Relaxed structures: amorphous Zr72Ca28

A learned potential made each cell by melting and quenching, and DFT then relaxed it at 0 K.

A cell of the glass, with its volume free (28 Ca and 72 Zr atoms), relaxed in r2SCAN:
100
Lattice="14.0957 0 0 0 14.0957 0 0 0 14.0957" pbc="T T T"
Zr 8.358 10.073 0.138
Zr 10.928 2.883 0.341
Zr 1.688 1.378 0.606
Zr 13.859 12.812 0.564
Zr 1.989 10.504 0.759
Zr 11.235 11.069 0.945
Zr 10.603 7.921 1.204
Zr 4.537 1.053 1.488
Zr 9.072 5.077 1.48
Zr 5.247 12.317 1.632
Ca 5.493 4.67 1.685
Zr 8.283 12.718 1.682
Zr 13.254 2.092 1.843
Zr 12.402 5.224 1.771
Zr 13.724 8.026 1.924
Ca 4.041 7.938 2.138
Zr 11.053 14.086 2.116
Zr 7.641 7.462 2.331
Zr 2.216 13.14 2.479
Ca 1.65 4.652 2.601
Zr 6.534 10.223 2.972
Zr 14.021 10.989 2.979
Zr 9.352 10.099 3.056
Ca 7.903 1.736 3.221
Zr 10.866 3.414 3.404
Zr 3.402 10.83 3.618
Zr 2.204 1.497 3.758
Zr 13.641 13.971 3.896
Zr 10.269 6.574 3.972
Zr 12.044 9.023 4.163
Zr 4.692 13.637 4.217
Zr 7.723 5.204 4.34
Zr 11.233 12.104 4.427
Ca 1.423 8.364 4.664
Zr 12.826 5.779 4.878
Ca 4.882 3.135 4.954
Ca 8.065 12.67 5.048
Zr 13.602 2.81 5.077
Zr 11.036 1.002 5.262
Zr 8.023 8.295 5.279
Ca 4.989 6.974 5.353
Zr 2.004 12.812 5.632
Zr 10.234 4.083 6.055
Zr 13.421 11.226 6.085
Ca 5.432 10.498 6.308
Zr 10.374 10.021 6.381
Ca 1.82 4.998 6.484
Zr 2.221 1.574 6.595
Zr 13.571 0.233 6.986
Ca 7.854 2.089 6.994
Zr 10.43 6.946 7.165
Zr 7.688 5.76 7.277
Ca 4.903 14.002 7.493
Ca 13.507 8.019 7.619
Zr 12.79 4.163 7.692
Zr 11.13 12.679 7.654
Ca 2.349 10.116 7.847
Zr 8.17 8.791 8.175
Zr 11.013 1.662 8.346
Ca 8.027 12.037 8.42
Ca 4.442 3.636 8.703
Zr 1.815 13.525 8.836
Zr 1.025 2.418 8.988
Zr 10.11 4.362 9.117
Ca 5.087 7.471 9.079
Zr 13.673 11.536 9.102
Zr 10.818 9.892 9.362
Zr 13.267 0.243 10.071
Zr 8.797 6.825 10.151
Ca 7.467 0.768 10.344
Zr 11.875 6.533 10.315
Ca 1.248 5.637 10.353
Ca 4.994 11.557 10.387
Zr 10.437 13.649 10.486
Zr 12.658 3.35 10.705
Zr 13.261 8.969 10.809
Ca 4.051 0.914 11.054
Ca 7.116 4.271 11.097
Zr 7.409 9.129 11.203
Ca 2.382 9.403 11.392
Zr 8.836 11.525 11.586
Zr 10.131 2.179 11.65
Zr 12.035 11.629 11.834
Zr 0.969 12.43 11.791
Zr 0.972 1.587 11.896
Zr 10.494 8.828 12.184
Zr 10.323 5.12 12.469
Ca 5.104 6.78 12.6
Ca 3.413 3.635 12.948
Zr 12.508 0.789 13.057
Zr 6.594 13.057 13.168
Zr 12.609 6.873 13.303
Zr 8.302 7.098 13.284
Zr 13.754 3.882 13.449
Zr 13.666 9.861 13.543
Zr 9.771 13.701 13.489
Zr 3.36 13.069 13.554
Ca 5.189 9.953 13.667
Ca 1.676 6.953 13.764
Ca 7.52 2.208 13.949

A cell of the glass, with its volume free (28 Ca and 72 Zr atoms), relaxed in r2SCAN:
100
Lattice="14.0534 0 0 0 14.0534 0 0 0 14.0534" pbc="T T T"
Ca 7.718 12.704 0.201
Zr 9.823 1.049 0.748
Ca 0.224 3.734 0.896
Ca 13.848 8.254 1.075
Zr 9.305 9.683 1.166
Ca 4.962 0.057 1.578
Ca 3.974 3.573 1.654
Zr 11.022 3.66 1.755
Ca 2.737 10.797 1.975
Ca 6.849 6.962 2.059
Ca 13.606 11.976 2.113
Zr 10.187 6.81 2.21
Ca 6.061 10.369 2.231
Zr 12.437 0.968 2.277
Ca 2.869 6.975 2.506
Zr 10.227 12.559 2.801
Ca 7.563 3.305 2.995
Zr 11.459 9.558 3.043
Ca 1.777 0.667 3.335
Ca 13.188 6.096 3.511
Zr 10.099 1.288 4.03
Zr 7.538 13.348 4.017
Zr 8.79 10.394 4.324
Zr 12.399 3.175 4.37
Zr 0.058 9.277 4.55
Zr 5.072 1.311 4.591
Zr 4.754 12.356 4.793
Ca 1.668 3.563 5.019
Ca 5.082 5.786 4.998
Zr 3.059 9.245 4.982
Zr 1.669 11.864 5.029
Zr 9.977 4.788 5.057
Zr 8.578 7.307 5.089
Zr 12.288 11.652 5.069
Zr 12.988 0.447 5.313
Zr 6.088 9.396 5.415
Zr 11.558 7.898 5.706
Zr 1.305 6.8 6.135
Zr 9.726 12.836 6.137
Zr 7.643 1.527 6.234
Zr 2.695 0.317 6.504
Zr 4.431 3.035 6.812
Zr 12.731 4.681 6.844
Zr 10.67 2.313 6.875
Zr 7.171 11.896 6.89
Zr 7.442 4.491 7.11
Zr 9.194 9.446 7.12
Zr 4.031 11.074 7.146
Zr 1.212 9.577 7.338
Zr 0.257 12.567 7.439
Zr 5.304 0.159 7.502
Zr 3.924 7.698 7.456
Zr 0.079 1.872 7.743
Zr 12.026 10.446 7.736
Zr 6.877 7.57 7.768
Zr 9.946 6.275 7.908
Zr 11.746 13.528 8.114
Zr 13.103 7.328 8.286
Zr 1.453 4.547 8.367
Zr 8.869 0.471 8.713
Zr 3.081 2.038 9.066
Zr 6.311 2.49 9.115
Zr 4.584 4.935 9.17
Zr 6.023 10.258 9.294
Zr 9.12 11.448 9.281
Zr 9.414 3.453 9.378
Zr 1.766 7.274 9.428
Ca 3.018 12.905 9.612
Zr 11.712 1.771 9.824
Zr 12.62 4.697 9.829
Zr 10.984 8.752 9.917
Zr 13.979 9.95 9.905
Zr 7.573 5.441 10.032
Zr 3.121 9.755 10.042
Zr 5.012 7.536 10.284
Zr 8.134 8.329 10.274
Ca 0.026 13.6 10.628
Ca 6.541 13.252 10.722
Zr 11.653 11.574 10.837
Zr 10.368 5.949 11.178
Ca 0.554 2.663 11.332
Zr 13.471 7.291 11.494
Zr 10.077 13.973 11.682
Ca 2.41 5.175 11.957
Ca 4.299 1.934 12.124
Zr 9.151 10.546 12.143
Ca 7.861 2.357 12.22
Zr 11.302 3.149 12.62
Ca 6.087 9.424 12.767
Ca 3.884 11.975 12.796
Ca 5.845 5.522 12.903
Ca 0.278 11.033 12.906
Ca 2.694 8.345 12.985
Zr 11.422 8.957 12.99
Zr 8.753 7.457 13.255
Zr 12.445 0.477 13.422
Zr 11.796 6.012 13.8
Ca 1.587 0.432 13.969
Zr 9.122 4.759 14.001
Zr 10.984 12.023 14

A cell of the glass, with its volume free (28 Ca and 72 Zr atoms), relaxed in r2SCAN:
100
Lattice="14.0863 0 0 0 14.0863 0 0 0 14.0863" pbc="T T T"
Zr 11.178 0.076 0.522
Zr 5.141 0.667 0.596
Ca 2.485 6.831 0.685
Ca 1.319 2.007 0.774
Zr 10.012 2.752 0.905
Zr 7.581 4.361 0.919
Ca 2.497 12.474 1.174
Ca 8.148 11.392 1.386
Ca 12.749 7.266 1.588
Ca 4.515 9.544 1.626
Ca 12.056 11.053 1.594
Zr 4.64 4.137 1.751
Zr 6.845 6.98 1.836
Zr 9.675 5.753 2.439
Zr 6.839 1.904 2.504
Ca 12.474 3.223 2.714
Ca 13.659 13.85 3.03
Ca 1.316 5.079 3.187
Ca 3.477 1.195 3.498
Ca 9.9 0.085 3.593
Ca 5.671 12.684 3.616
Zr 4.468 6.687 3.748
Ca 10.209 8.886 3.825
Ca 1.072 9.044 3.84
Zr 9.258 3.282 4.09
Zr 6.711 4.657 4.056
Ca 6.864 9 4.53
Zr 11.683 5.956 4.581
Zr 3.906 4.137 4.986
Zr 6.327 1.694 5.363
Ca 0.98 2.361 5.514
Zr 8.876 6.291 5.515
Ca 12.342 11.193 5.638
Ca 2.031 12.369 5.674
Ca 8.542 11.901 5.987
Zr 11.187 3.443 6.21
Zr 13.84 5.24 6.19
Zr 2.472 6.648 6.163
Zr 4.053 9.259 6.227
Zr 12.756 8.152 6.44
Ca 12.64 0.369 6.634
Zr 5.547 6.516 6.677
Zr 8.113 3.638 6.924
Zr 3.732 1.013 7.127
Zr 5.309 12.191 7.141
Zr 9.521 1.088 7.161
Zr 1.214 9.138 7.366
Zr 9.832 8.736 7.544
Zr 5.137 3.633 7.593
Zr 11.226 5.978 7.777
Zr 6.733 9.343 7.812
Zr 6.476 0.815 8.093
Zr 2.256 4.185 8.132
Zr 13.255 3.352 8.434
Zr 8.051 6.271 8.447
Zr 2.953 10.938 8.622
Zr 0.379 6.5 8.754
Zr 3.519 7.771 8.904
Ca 10.556 12.061 8.96
Ca 13.826 11.696 9.236
Zr 7.455 12.336 9.2
Ca 1.178 0.612 9.273
Zr 10.031 3.74 9.329
Zr 12.216 8.527 9.422
Zr 4.16 13.344 9.71
Zr 11.656 1.138 9.819
Zr 8.653 1.012 10.009
Zr 7.053 3.798 10.013
Zr 4.225 2.304 10.185
Zr 4.279 5.187 10.411
Zr 8.588 9.454 10.399
Zr 5.526 10.526 10.359
Zr 6.231 7.541 10.457
Zr 1.094 9.124 10.513
Zr 10.148 6.651 10.633
Zr 12.592 4.793 10.806
Zr 1.211 3.217 11.142
Zr 1.603 6.275 11.55
Zr 6.312 0.275 11.592
Zr 2.766 11.476 11.573
Zr 3.733 8.499 11.955
Zr 10.443 13.854 12.005
Zr 9.376 2.857 12.132
Ca 11.478 10.572 12.112
Zr 8.047 11.836 12.163
Zr 7.996 5.699 12.306
Zr 12.753 7.409 12.262
Zr 3.298 0.568 12.426
Ca 13.892 13.343 12.602
Zr 12.492 2.301 12.728
Zr 6.149 2.98 12.846
Zr 3.181 3.964 13.034
Zr 6.463 9.166 12.966
Zr 5.233 12.072 13.163
Zr 10.967 5.152 13.318
Zr 5.332 6.049 13.368
Zr 14.013 4.845 13.472
Ca 0.772 9.684 13.735
Ca 9.506 8.251 13.922
Zr 8.11 0.542 14.016

A cell of the glass, with its volume free (28 Ca and 72 Zr atoms), relaxed in r2SCAN:
100
Lattice="14.0436 0 0 0 14.0436 0 0 0 14.0436" pbc="T T T"
Zr 3.846 0.928 0.058
Ca 0.804 13.251 0.265
Zr 9.942 2.093 0.392
Zr 6.49 7.95 0.632
Zr 13.231 2.231 0.929
Zr 2.721 3.698 0.964
Ca 11.373 13.231 0.97
Zr 9.248 6.394 1.275
Ca 3.969 12.139 1.735
Zr 5.498 5.395 1.787
Zr 5.546 2.436 1.915
Ca 12.616 7.054 2.011
Zr 3.583 8.586 1.997
Zr 8.18 3.931 2.156
Ca 0.259 10.25 2.337
Ca 7.971 13.81 2.382
Zr 2.157 6.239 2.512
Zr 11.3 3.885 2.565
Ca 9.714 9.508 2.579
Zr 1.812 1.359 2.709
Zr 0.305 3.899 3.242
Ca 6.347 10.042 3.365
Zr 12.688 1.333 3.806
Zr 7.418 6.944 3.76
Zr 3.414 3.773 3.869
Ca 11.49 12.192 4.316
Ca 4.774 0.408 4.448
Zr 10.022 5.592 4.36
Zr 4.441 6.956 4.444
Zr 0.882 13.245 4.397
Zr 6.254 4.171 4.493
Ca 9.164 2.089 4.594
Zr 1.431 8.185 4.693
Zr 13.144 6.045 5.115
Zr 12.404 8.883 5.287
Ca 3.595 10.829 5.476
Zr 0.942 2.295 5.708
Zr 9.406 8.34 5.678
Ca 8.015 12.163 5.694
Zr 0.134 10.806 5.908
Zr 12.032 3.207 5.961
Zr 1.934 5.366 5.968
Zr 13.216 0.008 6.61
Zr 6.573 8.762 6.605
Zr 8.069 5.86 6.716
Zr 5.081 5.506 6.948
Zr 10.52 0.544 7.021
Ca 3.922 2.619 7.112
Zr 11.109 6.451 7.295
Zr 0.315 7.598 7.434
Zr 3.521 8.056 7.386
Ca 10.919 10.991 7.468
Ca 2.244 13.519 7.483
Ca 7.247 2.459 7.609
Zr 13.569 4.856 8.139
Ca 5.728 13.341 8.117
Zr 10.133 3.565 8.177
Zr 2.586 5.462 8.847
Zr 8.93 8.041 8.846
Zr 7.778 10.874 8.83
Zr 4.862 10.188 8.938
Ca 1.476 10.339 8.898
Zr 12.377 1.884 9.045
Zr 1.229 2.633 9.009
Zr 6.032 7.347 9.144
Zr 9.074 13.968 9.475
Ca 12.088 8.858 9.78
Zr 8.203 5.111 9.912
Zr 5.173 4.547 10.086
Zr 11.26 5.627 10.225
Ca 11.981 12.679 10.248
Ca 4.022 1.466 10.608
Ca 0.886 13.903 10.634
Zr 0.63 6.921 10.729
Zr 3.558 7.847 10.755
Zr 7.204 2.209 10.875
Zr 10.054 2.73 11.149
Zr 9.255 11.12 11.1
Zr 6.835 12.88 11.142
Zr 13.491 4 11.166
Zr 6.423 9.573 11.379
Zr 2.472 4.621 11.639
Ca 3.751 12.162 11.68
Zr 6.194 6.541 12.051
Ca 0.628 10.289 12.155
Ca 9.228 7.643 12.269
Zr 12.258 1.372 12.388
Zr 9.304 13.887 12.429
Zr 12.598 7.003 12.718
Zr 1.297 2.176 12.832
Zr 5.07 3.506 13.073
Zr 8.034 4.327 13.152
Zr 11.127 4.591 13.324
Zr 4.096 9.482 13.405
Ca 11.5 10.097 13.546
Zr 6.947 1.148 13.63
Zr 3.732 6.488 13.744
Zr 1.311 7.859 13.833
Zr 0.32 4.952 13.917
Ca 7.41 11.305 14.031

A cell of the glass, with its volume free (28 Ca and 72 Zr atoms), relaxed in r2SCAN:
100
Lattice="14.0804 0 0 0 14.0804 0 0 0 14.0804" pbc="T T T"
Zr 10.098 2.353 0.052
Ca 2.033 9.037 0.072
Ca 5.146 5.764 0.283
Zr 11.164 11.69 0.435
Zr 12.348 0.438 0.496
Ca 5.84 9.347 0.552
Ca 12.766 8.987 0.793
Ca 5.595 13.47 1.11
Zr 8.23 4.641 1.168
Zr 11.222 5.227 1.623
Zr 0 12.006 1.665
Zr 7.81 1.618 1.934
Zr 1.211 0.57 2.143
Zr 13.502 2.998 2.429
Zr 5.525 3.123 2.42
Zr 9.916 13.538 2.383
Zr 2.411 3.438 2.547
Zr 14.031 6.187 2.522
Ca 9.234 9.632 2.808
Zr 10.561 2.519 3.089
Ca 3.116 6.924 3.077
Ca 3.714 10.919 3.346
Zr 12.578 14.04 3.506
Ca 6.537 6.752 3.602
Zr 12.331 10.89 3.63
Zr 11.915 7.784 3.682
Zr 0.599 9.247 3.725
Ca 7.303 12.31 3.828
Zr 3.785 0.462 4.107
Zr 7.931 3.829 4.103
Zr 9.652 6.301 4.415
Zr 12.287 4.728 4.515
Zr 0.941 12.635 4.572
Zr 4.26 3.533 4.778
Zr 1.378 4.787 4.923
Zr 6.592 1.224 4.956
Zr 1.358 1.78 5.138
Zr 9.639 0.694 5.376
Zr 12.412 1.896 5.733
Zr 14.062 7.109 5.705
Zr 10.8 12.133 5.664
Zr 10.317 9.149 6.039
Ca 6.727 9.532 5.973
Zr 9.904 3.794 6.359
Zr 5.004 12.755 6.412
Zr 13.236 10.073 6.46
Ca 3.954 7.22 6.671
Ca 2.475 10.339 6.889
Zr 4.391 1.568 6.962
Ca 6.318 4.519 7.018
Zr 11.325 6.412 6.985
Zr 13.276 13.32 7.028
Zr 8.08 12.524 7.144
Zr 2.219 13.675 7.062
Zr 8.49 6.979 7.179
Zr 13.504 4.391 7.341
Zr 7.969 1.743 7.824
Ca 2.749 4.153 7.833
Zr 0.335 1.753 8.244
Zr 10.447 13.911 8.499
Zr 11.366 2.519 8.564
Zr 8.963 9.854 8.694
Ca 0.924 7.085 8.921
Zr 11.864 8.489 8.915
Zr 11.682 11.359 8.858
Zr 6.072 10.913 9.006
Zr 6.088 13.902 9.088
Zr 6.701 7.079 9.266
Zr 8.717 4.48 9.37
Zr 11.734 5.193 9.776
Ca 3.082 12.342 10.028
Zr 6.217 2.884 10.111
Zr 13.487 13.704 10.068
Ca 3.167 1.51 10.182
Zr 9.589 7.166 10.294
Ca 0.323 10.229 10.342
Zr 8.445 12.372 10.59
Ca 0.473 3.943 10.732
Zr 8.874 1.546 10.871
Ca 4.101 5.258 10.909
Ca 4.111 8.77 10.966
Zr 7.508 9.401 11.241
Zr 11.871 2.142 11.519
Zr 10.829 10.16 11.573
Zr 11.018 13.28 11.744
Zr 7.315 5.943 11.822
Zr 6.127 0.429 11.927
Zr 5.844 11.694 12.068
Ca 12.846 7.065 12.189
Zr 9.957 4.605 12.364
Ca 0.786 1.228 12.833
Zr 13.453 12.012 12.821
Zr 7.251 3.008 13.073
Zr 8.49 11.042 13.496
Zr 8.605 13.913 13.547
Zr 12.763 3.765 13.638
Ca 2.721 12.441 13.565
Ca 3.995 2.351 13.671
Ca 1.601 5.321 13.895
Ca 9.414 7.725 13.955

A cell of the glass, with its volume free (28 Ca and 72 Zr atoms), relaxed in r2SCAN:
100
Lattice="14.1255 0 0 0 14.1255 0 0 0 14.1255" pbc="T T T"
Zr 5.797 4.793 0.206
Ca 7.076 0.532 0.481
Zr 14.033 6.322 0.47
Zr 7.669 7.074 0.463
Zr 3.856 9.757 0.55
Zr 6.85 10.103 0.655
Zr 13.989 10.377 0.653
Zr 2.837 5.467 0.878
Zr 0.142 13.665 0.928
Zr 3.228 13.93 1.038
Zr 10.672 10.146 1.373
Ca 12.005 2.609 1.455
Zr 11.096 13.296 1.603
Zr 1.571 2.075 1.666
Ca 10.811 6.381 1.667
Zr 5.253 7.287 1.952
Zr 8.534 11.993 2.346
Zr 1.966 8.075 2.413
Zr 2.017 11.278 2.403
Ca 4.639 2.692 2.767
Ca 5.372 12.364 2.858
Zr 13.013 8.747 2.965
Ca 0.248 4.669 3.141
Ca 8.937 1.452 3.329
Zr 7.745 9.116 3.259
Zr 13.093 11.755 3.256
Ca 7.563 4.981 3.431
Zr 13.286 0.707 3.744
Zr 4.453 9.352 3.67
Zr 1.765 13.944 3.684
Zr 10.149 10.479 4.429
Ca 3.477 5.83 4.485
Zr 11.165 13.385 4.841
Zr 0.976 9.896 4.942
Ca 10.282 7.259 5.275
Zr 8.283 12.78 5.294
Ca 11.474 3.505 5.373
Zr 3.057 11.851 5.531
Ca 5.18 0.381 5.643
Ca 13.873 6.946 5.595
Zr 6.05 10.643 5.591
Ca 1.533 2.417 5.813
Ca 6.552 7.381 6.02
Zr 12.459 10.251 6.04
Zr 0.105 12.71 6.094
Ca 5.328 3.687 6.995
Ca 3.365 8.685 7.017
Zr 8.532 9.92 7.139
Ca 8.778 1.501 7.341
Zr 10.324 12.442 7.51
Ca 12.674 0.953 7.81
Zr 4.711 12.141 7.876
Zr 2.361 13.959 7.938
Ca 1.767 5.374 8.082
Ca 8.579 5.24 8.194
Zr 11.012 8.815 8.271
Zr 7.563 12.637 8.272
Zr 13.837 8.772 8.45
Zr 1.68 11.127 8.601
Ca 12.086 5.622 8.751
Zr 12.665 11.52 8.929
Zr 6.134 9.726 9.081
Zr 5.637 0.556 9.196
Ca 5.111 6.542 9.68
Zr 8.735 8.058 9.907
Ca 3.238 2.524 9.964
Zr 2.03 7.877 10.116
Zr 9.135 10.984 10.144
Ca 14.116 2.99 10.295
Ca 10.364 2.812 10.503
Zr 11.075 13.516 10.517
Zr 3.352 12.959 10.6
Zr 0.259 13.412 10.558
Zr 8.229 0.108 10.911
Ca 6.601 3.376 11.014
Zr 6.381 12.161 11.013
Zr 11.569 9.449 11.058
Zr 0.322 10.099 11.246
Zr 3.747 9.992 11.334
Zr 13.729 6.777 11.416
Zr 2.377 5.417 11.933
Zr 7.592 6.356 11.855
Zr 6.67 9.261 11.922
Zr 10.57 6.436 11.955
Zr 5.149 0.742 12.107
Zr 12.94 1.126 12.634
Zr 1.891 0.854 12.662
Zr 12.181 4.399 12.765
Zr 9.263 8.965 12.948
Zr 12.179 12.039 12.936
Zr 4.704 7.219 13.059
Zr 1.81 11.902 13.095
Zr 10.237 0.536 13.168
Zr 1.752 8.167 13.207
Zr 8.891 12.08 13.201
Zr 4.887 12.156 13.407
Zr 3.567 2.975 13.55
Zr 0.585 3.608 13.57
Zr 12.456 8.455 13.594
Ca 8.921 3.709 13.888
